Relaxed structures from a DFT study of interstitial H at the intrinsic stacking fault on (111) in ZnTe (F-43m)

They can include metastable forms and reference structures, such as a clean host or a free molecule. Learned potentials proposed many of the starting structures, and made any amorphous part.

A guest at one site (HTe96Zn96, charge +1), relaxed in r2SCAN:
193
Lattice="12.9704 -7.4884 0 0 14.9769 0 0 0 28.2747" pbc="T T T"
H 2.796 0.878 1.949
Te 10.812 -3.747 2.629
Te 8.683 0.034 2.604
Te 12.969 0.011 2.623
Te 4.137 0.108 2.555
Te 10.804 3.744 2.629
Te 2.151 3.782 2.639
Te 6.506 3.766 2.623
Te 4.32 7.491 2.629
Te 8.637 7.484 2.623
Te 12.932 7.478 2.639
Te 2.152 11.203 2.623
Te 6.474 11.183 2.604
Zn 10.844 -1.255 3.524
Zn 0.003 2.494 3.531
Zn 12.95 2.491 3.531
Zn 10.774 6.231 3.531
Zn 2.151 6.274 3.531
Zn 6.479 6.26 3.531
Zn 8.671 9.957 3.524
Zn 8.65 2.53 3.553
Zn 4.345 2.66 3.599
Zn 4.295 9.965 3.553
Zn 2.03 13.627 3.599
Zn 7 -1.546 3.729
Te 8.642 -4.989 6.166
Te 12.963 -4.989 6.169
Te 6.468 -1.238 6.221
Te 10.803 -1.246 6.166
Te 4.318 2.508 6.205
Te 8.658 2.506 6.179
Te 12.967 2.498 6.17
Te 2.154 6.245 6.17
Te 6.482 6.242 6.17
Te 10.801 6.244 6.171
Te 4.32 9.969 6.179
Te 2.148 13.727 6.206
Zn 10.805 -6.239 7.061
Zn 8.665 -2.507 7.088
Zn 12.967 -2.494 7.061
Zn 10.816 1.245 7.067
Zn 2.142 1.259 7.071
Zn 6.501 1.294 7.073
Zn 4.317 5.017 7.076
Zn 8.643 5.006 7.069
Zn 12.945 4.984 7.076
Zn 2.147 8.733 7.069
Zn 6.491 8.731 7.067
Zn 4.291 12.443 7.074
Te 10.805 -6.239 9.698
Te 4.322 -2.496 9.705
Te 8.647 -2.497 9.713
Te 12.967 -2.494 9.698
Te 6.484 1.249 9.705
Te 10.808 1.249 9.702
Te 2.156 1.251 9.705
Te 4.32 4.998 9.709
Te 8.643 4.994 9.704
Te 12.963 4.992 9.709
Te 2.158 8.738 9.704
Te 6.484 8.736 9.702
Zn 10.813 -3.747 10.596
Zn 4.318 0.003 10.593
Zn 8.649 0.004 10.595
Zn 12.968 0 10.595
Zn 2.157 3.749 10.593
Zn 6.482 3.749 10.595
Zn 10.802 3.743 10.597
Zn 4.321 7.494 10.597
Zn 8.646 7.49 10.595
Zn 12.963 7.49 10.594
Zn 2.156 11.232 10.595
Zn 6.483 11.228 10.595
Te 12.968 -7.488 13.241
Te 6.483 -3.744 13.242
Te 10.808 -3.744 13.242
Te 4.322 0 13.24
Te 8.645 0.001 13.242
Te 12.969 0 13.242
Te 2.159 3.745 13.241
Te 6.483 3.745 13.242
Te 10.806 3.744 13.243
Te 4.322 7.49 13.243
Te 8.645 7.489 13.242
Te 2.16 11.233 13.242
Zn 10.807 -6.24 14.134
Zn 4.321 -2.496 14.133
Zn 8.645 -2.496 14.131
Zn 12.969 -2.495 14.134
Zn 2.159 1.249 14.131
Zn 6.483 1.249 14.133
Zn 10.807 1.248 14.134
Zn 4.321 4.993 14.131
Zn 8.645 4.993 14.133
Zn 12.968 4.993 14.131
Zn 2.159 8.737 14.133
Zn 6.484 8.737 14.134
Te 10.808 -6.24 16.784
Te 4.323 -2.496 16.783
Te 8.645 -2.496 16.781
Te 2.161 1.248 16.782
Te 6.485 1.248 16.783
Te 10.809 1.248 16.785
Te -0.001 4.992 16.784
Te 4.323 4.992 16.782
Te 8.647 4.992 16.784
Te 2.161 8.736 16.784
Te 6.485 8.736 16.785
Te 0 12.481 16.782
Zn 6.485 -3.744 17.664
Zn 10.807 -3.743 17.662
Zn 0 0 17.663
Zn 4.323 0 17.664
Zn 8.647 0 17.664
Zn 2.162 3.744 17.663
Zn 6.485 3.745 17.663
Zn 10.809 3.745 17.664
Zn 0 7.488 17.666
Zn 4.323 7.487 17.664
Zn 8.647 7.488 17.666
Zn 2.161 11.232 17.663
Te 6.486 -3.746 20.311
Te 10.805 -3.743 20.308
Te 0 -0.001 20.309
Te 4.324 -0.001 20.31
Te 8.648 -0.001 20.311
Te 2.162 3.744 20.309
Te 6.487 3.744 20.309
Te 10.812 3.745 20.31
Te 0.002 7.488 20.312
Te 4.324 7.484 20.31
Te 8.648 7.487 20.312
Te 2.162 11.23 20.309
Zn 12.967 -4.991 21.174
Zn 6.486 -1.249 21.181
Zn 10.811 -1.248 21.185
Zn 4.325 2.497 21.179
Zn 8.651 2.497 21.178
Zn 2.162 6.239 21.186
Zn 6.486 6.239 21.185
Zn 10.81 6.24 21.186
Zn 0.001 9.983 21.186
Zn 4.324 9.981 21.178
Zn 8.648 9.982 21.185
Zn 2.162 13.726 21.179
Te 12.96 -4.987 23.825
Te 6.489 -1.251 23.835
Te 10.814 -1.248 23.838
Te 4.326 2.498 23.832
Te 8.656 2.499 23.83
Te 2.163 6.238 23.839
Te 6.488 6.238 23.838
Te 10.811 6.239 23.839
Te 0.003 9.983 23.838
Te 4.325 9.975 23.83
Te 8.649 9.979 23.838
Te 2.161 13.725 23.832
Zn 8.653 -2.5 24.697
Zn 10.812 1.247 24.71
Zn 2.151 1.254 24.67
Zn 6.494 1.251 24.685
Zn 0.004 4.991 24.715
Zn 4.326 4.993 24.71
Zn 8.65 4.993 24.711
Zn 2.162 8.733 24.711
Zn 6.487 8.734 24.71
Zn 10.811 8.733 24.715
Zn 0 12.478 24.71
Zn 4.325 12.471 24.685
Te 2.155 1.251 27.327
Te 6.518 1.266 27.347
Te 4.324 12.443 27.347
Te 10.82 -6.246 27.371
Te 8.667 -2.508 27.357
Te 10.817 1.246 27.367
Te 0.01 4.984 27.371
Te 4.327 4.996 27.367
Te 8.653 4.993 27.366
Te 12.968 4.987 27.367
Te 2.164 8.73 27.366
Te 6.491 8.729 27.367
Zn 4.357 -0.02 28.05
Zn 6.51 -3.747 28.206
Zn 8.661 -0.021 28.206
Zn 6.486 3.764 28.242
Zn 0.005 7.481 28.245
Zn 8.656 7.487 28.245
Zn 2.145 11.221 28.242
Zn 10.827 -3.755 28.253
Zn 2.176 3.745 28.252
Zn 10.806 3.741 28.252
Zn 4.325 7.491 28.252
Zn 0.007 14.964 28.252

A guest at one site (HTe96Zn96, charge +1), relaxed in r2SCAN:
193
Lattice="12.9704 -7.4884 0 0 14.9769 0 0 0 28.2747" pbc="T T T"
Zn 10.78 3.717 -0.002
Zn 8.608 7.479 -0.002
Zn 12.955 7.48 0.077
Te 10.803 -3.737 2.641
Te 4.318 -0.005 2.626
Te 8.641 -0.001 2.623
Te 12.964 0.001 2.627
Te 2.154 3.744 2.626
Te 6.474 3.739 2.627
Te 10.793 3.74 2.643
Te 4.319 7.486 2.623
Te 8.634 7.479 2.643
Te 2.165 11.226 2.641
Te 6.482 11.229 2.627
Te 0.009 0.006 2.707
Zn 12.966 -4.976 3.538
Zn 6.482 -1.251 3.508
Zn 10.802 -1.241 3.519
Zn 4.312 2.491 3.51
Zn 8.633 2.492 3.519
Zn 12.964 2.496 3.514
Zn 2.157 6.241 3.508
Zn 6.473 6.233 3.519
Zn 10.801 6.237 3.528
Zn 4.325 9.977 3.519
Zn 8.642 9.981 3.514
Zn 2.172 13.719 3.538
Te 12.966 -4.985 6.179
Te 6.482 -1.251 6.156
Te 10.804 -1.244 6.163
Te 4.316 2.493 6.157
Te 8.637 2.493 6.164
Te 12.966 2.496 6.16
Te 2.157 6.241 6.156
Te 6.477 6.236 6.164
Te 10.8 6.237 6.173
Te 4.323 9.981 6.164
Te 8.643 9.982 6.16
Te 2.165 13.723 6.179
Zn 8.644 -2.497 7.04
Zn 12.966 -2.488 7.049
Zn 2.159 1.248 7.048
Zn 6.476 1.244 7.042
Zn 10.803 1.251 7.044
Zn 4.314 4.989 7.042
Zn 8.638 4.989 7.047
Zn 12.967 4.99 7.047
Zn 2.158 8.736 7.04
Zn 6.484 8.732 7.044
Zn 10.804 8.736 7.047
Zn 4.328 12.475 7.049
Te 10.806 -6.24 9.692
Te 4.324 -2.498 9.693
Te 8.645 -2.497 9.686
Te 12.968 -2.493 9.693
Te 2.16 1.248 9.694
Te 6.48 1.246 9.687
Te 10.805 1.249 9.689
Te 4.318 4.991 9.687
Te 8.643 4.991 9.692
Te 12.968 4.991 9.692
Te 2.159 8.737 9.686
Te 6.483 8.735 9.689
Zn 10.806 -3.743 10.577
Zn 4.321 -0.002 10.579
Zn 8.643 -0.001 10.571
Zn 12.968 0.002 10.576
Zn 2.158 3.745 10.579
Zn 6.48 3.742 10.574
Zn 10.805 3.744 10.577
Zn 4.319 7.487 10.571
Zn 8.644 7.488 10.577
Zn 12.967 7.488 10.577
Zn 2.161 11.232 10.577
Zn 6.485 11.231 10.576
Te 6.487 -3.74 13.229
Te 10.811 -3.74 13.232
Te 0.001 0.002 13.231
Te 4.325 0.001 13.233
Te 8.647 0 13.225
Te 2.162 3.747 13.233
Te 6.487 3.747 13.228
Te 10.811 3.745 13.231
Te 0.003 7.49 13.229
Te 4.323 7.491 13.225
Te 8.648 7.492 13.231
Te 2.165 11.235 13.232
Zn 10.812 -6.236 14.125
Zn 4.329 -2.494 14.13
Zn 8.65 -2.493 14.124
Zn 10.811 1.247 14.117
Zn 2.165 1.251 14.124
Zn 6.49 1.252 14.121
Zn 0.003 4.998 14.13
Zn 4.328 4.997 14.121
Zn 8.651 4.996 14.121
Zn 2.165 8.74 14.124
Zn 6.485 8.741 14.117
Zn 0.005 12.483 14.125
Te 10.807 -6.238 16.775
Te 4.324 -2.496 16.782
Te 8.643 -2.497 16.775
Te 2.161 1.249 16.774
Te 10.807 1.237 16.766
Te 6.49 1.252 16.771
Te -0.001 4.995 16.783
Te 4.328 4.996 16.771
Te 8.652 4.996 16.77
Te 2.158 8.736 16.775
Te 6.473 8.743 16.766
Te 0 12.48 16.775
Zn 12.968 -7.488 17.666
Zn 6.486 -3.746 17.679
Zn 10.803 -3.742 17.67
Zn 4.328 0.005 17.658
Zn 8.645 -0.003 17.668
Zn 12.968 0.004 17.679
Zn 2.167 3.748 17.658
Zn 6.491 3.749 17.66
Zn 10.808 3.729 17.652
Zn 4.318 7.49 17.668
Zn 8.632 7.497 17.652
Zn 2.16 11.229 17.67
Te 12.968 -7.489 20.305
Te 6.495 -3.749 20.32
Te 10.794 -3.743 20.308
Te 4.335 0.01 20.297
Te 8.65 -0.004 20.308
Te 10.823 3.714 20.283
Te 2.175 3.751 20.297
Te 6.498 3.753 20.3
Te -0.001 7.501 20.32
Te 4.321 7.495 20.308
Te 8.627 7.518 20.283
Te 2.154 11.221 20.308
Zn 10.777 6.223 21.099
Zn 12.967 -4.979 21.16
Zn 6.486 -1.253 21.195
Zn 10.817 -1.25 21.205
Zn 4.338 2.506 21.19
Zn 8.653 2.497 21.193
Zn 2.157 6.246 21.195
Zn 6.488 6.247 21.193
Zn 4.324 9.995 21.205
Zn 2.171 13.721 21.16
Zn 8.645 -4.986 21.294
Zn 0.004 9.981 21.294
Te 10.657 6.154 23.711
Te 6.501 -1.268 23.837
Te 2.261 -1.208 23.789
Te 10.798 -1.227 23.844
Te 4.392 2.537 23.829
Te 8.659 2.462 23.836
Te 0.084 2.564 23.789
Te 2.151 6.265 23.837
Te 6.461 6.27 23.836
Te 4.335 9.967 23.844
Te 8.786 -5.06 23.895
Te 0.01 10.14 23.895
Zn 8.651 -2.574 24.69
Zn 12.955 -2.458 24.728
Zn 6.509 1.223 24.724
Zn 2.234 1.291 24.688
Zn 10.891 1.29 24.697
Zn 8.566 4.947 24.724
Zn 4.312 5.027 24.724
Zn 2.095 8.781 24.69
Zn 6.561 8.789 24.697
Zn 4.348 12.45 24.728
Zn 12.947 5.82 25.005
Zn 11.512 8.304 25.005
H 12.899 7.449 25.535
Te 8.636 -2.496 27.354
Te 12.966 -2.496 27.371
Te 2.141 1.237 27.357
Te 6.476 1.243 27.369
Te 10.799 1.238 27.357
Te 4.313 4.989 27.369
Te 8.635 4.987 27.367
Te 2.156 8.729 27.354
Te 6.471 8.735 27.357
Te 4.321 12.479 27.372
Te 12.961 4.972 27.483
Te 10.785 8.74 27.483
Zn 8.639 -0.007 28.249
Zn 4.312 7.487 28.249
Zn 10.794 -3.714 28.269
Zn 4.301 0.006 28.252
Zn 12.963 0.006 28.255
Zn 2.155 3.724 28.252
Zn 6.476 3.74 28.254
Zn 2.179 11.206 28.269
Zn 6.485 11.225 28.255

A guest at one site (HTe96Zn96, charge +1), relaxed in r2SCAN:
193
Lattice="12.9704 -7.4884 0 0 14.9769 0 0 0 28.2747" pbc="T T T"
Te 6.482 -3.738 2.623
Te 10.809 -3.739 2.623
Te 0.001 0.004 2.627
Te 4.322 0.005 2.626
Te 8.646 0.004 2.629
Te 10.81 3.748 2.628
Te 2.163 3.75 2.623
Te 6.49 3.751 2.623
Te 0 7.493 2.629
Te 4.325 7.493 2.629
Te 8.649 7.493 2.626
Te 2.162 11.236 2.628
Zn 8.644 -4.985 3.491
Zn 2.161 -1.245 3.5
Zn 6.484 -1.243 3.501
Zn 10.809 -1.244 3.5
Zn 0.001 2.503 3.494
Zn 4.327 2.504 3.491
Zn 8.648 2.501 3.502
Zn 2.163 6.245 3.5
Zn 6.488 6.246 3.501
Zn 10.81 6.244 3.5
Zn 0.001 9.99 3.504
Zn 4.324 9.989 3.502
Te 8.638 -4.978 6.141
Te 0.001 2.507 6.146
Te 4.333 2.51 6.141
Te 2.164 -1.241 6.155
Te 6.482 -1.24 6.154
Te 10.808 -1.242 6.153
Te 8.648 2.502 6.155
Te 2.163 6.246 6.153
Te 6.489 6.249 6.154
Te 10.808 6.248 6.155
Te 0 9.994 6.159
Te 4.323 9.991 6.155
Zn 10.8 -6.224 6.996
Zn 4.325 -2.491 7.027
Zn 8.645 -2.486 7.024
Zn 2.172 1.265 6.996
Zn 6.486 1.256 7.026
Zn 10.809 1.253 7.024
Zn 0.001 5.002 7.024
Zn 4.327 5.002 7.024
Zn 8.647 4.997 7.027
Zn 2.163 8.741 7.024
Zn 6.486 8.744 7.026
Zn 0.001 12.492 7.022
Te 10.782 -6.211 9.653
Te 4.324 -2.492 9.686
Te 8.639 -2.484 9.678
Te 10.81 1.247 9.68
Te 2.189 1.277 9.653
Te 6.485 1.258 9.681
Te 0 5.001 9.681
Te 4.333 5.004 9.678
Te 8.647 4.997 9.686
Te 2.161 8.735 9.68
Te 6.486 8.747 9.681
Te 0 12.491 9.696
Zn 0.001 0.039 10.4
Zn 10.806 3.739 10.538
Zn 2.166 11.228 10.538
Zn 6.487 -3.739 10.572
Zn 10.801 -3.718 10.555
Zn 4.33 0.003 10.558
Zn 8.643 0.008 10.564
Zn 6.484 3.75 10.572
Zn 2.17 3.77 10.555
Zn 0.001 7.493 10.571
Zn 4.329 7.497 10.564
Zn 8.641 7.492 10.558
Te 0 0.371 13.117
Te 10.796 -3.695 13.222
Te 4.335 -0.005 13.226
Te 8.628 -0.005 13.225
Te 6.491 3.745 13.234
Te 10.75 3.705 13.218
Te 2.175 3.794 13.222
Te 0 7.496 13.233
Te 4.343 7.484 13.225
Te 8.636 7.483 13.226
Te 2.221 11.194 13.218
Te 6.48 11.234 13.234
H 0.001 13.753 13.653
Zn 8.62 -2.482 14.143
Zn 10.784 1.198 14.143
Zn 6.49 1.257 14.142
Zn 0 5.01 14.147
Zn 4.351 5.007 14.143
Zn 2.187 8.687 14.143
Zn 6.481 8.745 14.142
Zn 10.67 -6.142 14.178
Zn 4.349 -2.483 14.175
Zn 2.301 1.347 14.178
Zn 8.621 5.005 14.175
Zn 0 11.852 14.347
Te 8.644 -2.5 16.789
Te 6.487 1.246 16.789
Te 10.805 1.234 16.79
Te 2.178 1.252 16.797
Te 0.001 4.988 16.79
Te 4.328 4.989 16.789
Te 8.646 4.989 16.808
Te 2.166 8.722 16.79
Te 6.484 8.734 16.789
Te 10.793 8.74 16.797
Te 4.325 12.477 16.808
Te 0.001 12.449 16.857
Zn 10.807 -3.731 17.691
Zn 0.001 0.034 17.663
Zn 4.341 -0.005 17.699
Zn 8.641 -0.008 17.689
Zn 6.48 3.736 17.692
Zn 10.78 3.711 17.717
Zn 2.165 3.757 17.691
Zn 0.001 7.482 17.688
Zn 4.331 7.48 17.689
Zn 8.631 7.484 17.699
Zn 2.192 11.2 17.717
Zn 6.492 11.225 17.692
Te 10.809 -3.748 20.324
Te 4.326 -0.002 20.33
Te 8.646 -0.006 20.324
Te 2.163 3.741 20.324
Te 6.485 3.739 20.327
Te 10.804 3.732 20.343
Te 0 7.482 20.323
Te 4.325 7.482 20.324
Te 8.645 7.486 20.33
Te 2.168 11.22 20.343
Te 6.486 11.228 20.327
Te 0 14.966 20.301
Zn 8.647 -4.993 21.214
Zn 6.487 -1.254 21.214
Zn 10.809 -1.251 21.211
Zn 0.001 2.489 21.201
Zn 4.324 2.495 21.214
Zn 8.638 2.485 21.22
Zn 2.163 6.237 21.211
Zn 6.484 6.235 21.213
Zn 10.807 6.236 21.206
Zn 0.001 9.973 21.218
Zn 4.333 9.973 21.22
Zn 2.164 13.725 21.206
Te 0 2.492 23.842
Te 2.163 6.238 23.85
Te 10.812 6.24 23.846
Te 2.16 13.728 23.846
Te 8.648 -4.993 23.852
Te 10.809 -1.25 23.85
Te 6.485 -1.25 23.852
Te 4.323 2.495 23.852
Te 8.646 2.492 23.857
Te 6.487 6.239 23.852
Te 0 9.98 23.856
Te 4.326 9.981 23.857
Zn 10.81 -6.242 24.731
Zn 8.647 -2.497 24.733
Zn 2.161 1.247 24.731
Zn 6.483 1.246 24.736
Zn 10.808 1.244 24.736
Zn 0.001 4.989 24.727
Zn 4.324 4.992 24.733
Zn 8.65 4.991 24.73
Zn 2.163 8.733 24.736
Zn 6.488 8.734 24.736
Zn 0.001 12.479 24.732
Zn 4.322 12.48 24.73
Te 10.81 -6.239 27.374
Te 4.321 -2.494 27.374
Te 8.647 -2.494 27.376
Te 2.161 1.25 27.374
Te 6.484 1.249 27.379
Te 10.809 1.248 27.379
Te 0 4.993 27.372
Te 4.325 4.994 27.376
Te 8.65 4.994 27.374
Te 2.163 8.737 27.379
Te 6.487 8.738 27.379
Te 0.001 12.482 27.375
Zn 10.809 -3.742 28.25
Zn 2.162 3.747 28.25
Zn 6.483 -3.741 28.25
Zn 0.001 0.001 28.253
Zn 4.322 0.001 28.253
Zn 8.646 0.001 28.256
Zn 6.488 3.747 28.25
Zn 10.81 3.745 28.254
Zn 0.001 7.489 28.255
Zn 4.325 7.49 28.256
Zn 8.65 7.49 28.253
Zn 2.162 11.234 28.254

A guest at one site (HTe96Zn96, charge +1), relaxed in r2SCAN:
193
Lattice="12.9704 -7.4884 0 0 14.9769 0 0 0 28.2747" pbc="T T T"
Te 6.481 -3.74 2.621
Te 10.809 -3.742 2.624
Te 0 0.002 2.625
Te 4.325 0.001 2.624
Te 8.647 0.002 2.626
Te 2.163 3.747 2.624
Te 6.491 3.749 2.621
Te 10.809 3.745 2.624
Te 0 7.484 2.621
Te 4.324 7.49 2.626
Te 8.646 7.49 2.624
Te 2.163 11.233 2.624
Zn 8.642 -4.988 3.484
Zn 2.163 -1.247 3.492
Zn 6.486 -1.246 3.499
Zn 10.808 -1.246 3.499
Zn 0 2.499 3.492
Zn 4.329 2.501 3.484
Zn 8.648 2.497 3.499
Zn 2.163 6.242 3.499
Zn 6.485 6.243 3.499
Zn 10.808 6.241 3.492
Zn 0 9.98 3.484
Zn 4.324 9.985 3.499
Te 8.629 -4.98 6.137
Te 2.165 -1.248 6.149
Te 0 2.501 6.149
Te 4.342 2.508 6.137
Te 10.806 6.24 6.149
Te 0 9.965 6.137
Te 6.486 -1.245 6.153
Te 10.807 -1.247 6.153
Te 8.648 2.496 6.153
Te 2.164 6.242 6.153
Te 6.485 6.244 6.153
Te 4.323 9.985 6.153
Zn 10.786 -6.226 6.977
Zn 4.329 -2.497 7.022
Zn 8.647 -2.49 7.031
Zn 6.489 1.248 7.031
Zn 10.806 1.247 7.031
Zn 2.185 1.263 6.977
Zn 0 5 7.022
Zn 4.324 4.998 7.031
Zn 8.642 4.991 7.022
Zn 2.166 8.736 7.031
Zn 6.482 8.736 7.031
Zn 0.001 12.456 6.976
Te 10.752 -6.206 9.652
Te 4.337 -2.502 9.679
Te 8.645 -2.493 9.685
Te 10.809 1.247 9.685
Te 2.219 1.282 9.652
Te 6.488 1.25 9.685
Te 0 5.009 9.679
Te 4.326 4.995 9.685
Te 8.635 4.986 9.679
Te 2.162 8.736 9.685
Te 6.483 8.739 9.685
Te 0 12.416 9.652
Zn 0 0.002 9.923
Zn 6.495 -3.748 10.585
Zn 10.818 -3.703 10.577
Zn 4.354 -0.026 10.577
Zn 8.647 0.002 10.578
Zn 6.476 3.74 10.585
Zn 10.771 3.734 10.577
Zn 2.153 3.785 10.577
Zn 0 7.501 10.585
Zn 4.324 7.49 10.578
Zn 8.618 7.463 10.577
Zn 2.201 11.222 10.577
H 0.001 0.001 11.936
Te 6.485 -3.743 13.239
Te 10.809 -3.725 13.233
Te 4.339 -0.008 13.233
Te 8.647 0.001 13.233
Te 6.486 3.746 13.239
Te 10.793 3.737 13.233
Te 2.162 3.764 13.233
Te 0 7.49 13.239
Te 4.324 7.49 13.233
Te 8.632 7.48 13.233
Te 2.178 11.225 13.233
Te 0 0.001 13.621
Zn 8.637 -2.485 14.141
Zn 10.806 1.236 14.141
Zn 6.499 1.254 14.141
Zn 4.334 5.003 14.141
Zn 2.165 8.724 14.141
Zn 6.472 8.742 14.141
Zn 10.671 -6.159 14.204
Zn 4.332 -2.5 14.157
Zn 2.3 1.329 14.204
Zn 0 5.003 14.157
Zn 8.639 4.989 14.157
Zn 0 12.323 14.204
Te 10.793 -6.23 16.832
Te 4.325 -2.496 16.798
Te 8.646 -2.493 16.788
Te 10.808 1.247 16.788
Te 2.179 1.259 16.832
Te 6.488 1.25 16.788
Te 0.001 4.995 16.798
Te 4.326 4.996 16.788
Te 8.646 4.993 16.798
Te 2.163 8.735 16.788
Te 6.483 8.738 16.788
Te 0.001 12.463 16.832
Zn 6.49 -3.745 17.686
Zn 10.805 -3.72 17.701
Zn 0.001 0.001 17.699
Zn 4.346 -0.006 17.702
Zn 8.647 0.001 17.684
Zn 6.482 3.743 17.686
Zn 10.792 3.73 17.701
Zn 2.167 3.768 17.702
Zn 0.001 7.494 17.686
Zn 4.324 7.49 17.684
Zn 8.626 7.482 17.701
Zn 2.18 11.219 17.701
Te 6.487 -3.744 20.323
Te 10.807 -3.738 20.333
Te 0 0.001 20.329
Te 4.329 0 20.333
Te 8.647 0.001 20.322
Te 6.485 3.745 20.323
Te 10.806 3.742 20.333
Te 2.164 3.75 20.333
Te 0 7.491 20.323
Te 4.324 7.49 20.322
Te 8.643 7.489 20.333
Te 2.165 11.23 20.333
Zn 8.645 -4.99 21.212
Zn 2.166 -1.249 21.21
Zn 6.491 -1.25 21.212
Zn 10.809 -1.241 21.211
Zn 0 2.502 21.21
Zn 4.326 2.499 21.212
Zn 8.642 2.494 21.211
Zn 2.163 6.248 21.212
Zn 6.48 6.239 21.211
Zn 10.805 6.239 21.21
Zn 0 9.983 21.212
Zn 4.329 9.982 21.211
Te 2.162 -1.246 23.85
Te 0 2.497 23.85
Te 8.647 -4.991 23.852
Te 6.487 -1.247 23.852
Te 10.809 -1.245 23.851
Te 4.324 2.498 23.852
Te 8.646 2.497 23.851
Te 2.162 6.244 23.852
Te 6.484 6.241 23.852
Te 10.809 6.242 23.85
Te 0 9.986 23.852
Te 4.325 9.985 23.851
Zn 10.809 -6.239 24.73
Zn 4.324 -2.495 24.727
Zn 8.648 -2.495 24.731
Zn 2.163 1.25 24.73
Zn 6.485 1.249 24.731
Zn 10.808 1.25 24.731
Zn 0 4.994 24.727
Zn 4.323 4.994 24.731
Zn 8.647 4.993 24.727
Zn 2.163 8.739 24.731
Zn 6.486 8.737 24.731
Zn 0 12.482 24.73
Te 10.809 -6.239 27.375
Te 4.323 -2.494 27.372
Te 8.647 -2.494 27.376
Te 2.162 1.25 27.375
Te 6.486 1.249 27.376
Te 10.809 1.25 27.376
Te 0 4.993 27.372
Te 4.324 4.994 27.376
Te 8.648 4.994 27.372
Te 2.162 8.738 27.376
Te 6.485 8.738 27.376
Te 0 12.482 27.375
Zn 6.484 -3.742 28.247
Zn 10.809 -3.742 28.249
Zn 0 0.002 28.249
Zn 4.324 0.001 28.249
Zn 2.162 3.746 28.249
Zn 6.487 3.747 28.247
Zn 10.809 3.746 28.249
Zn 0 7.488 28.247
Zn 8.647 7.49 28.249
Zn 2.163 11.234 28.249
Zn 8.647 0.002 28.251
Zn 4.324 7.49 28.251
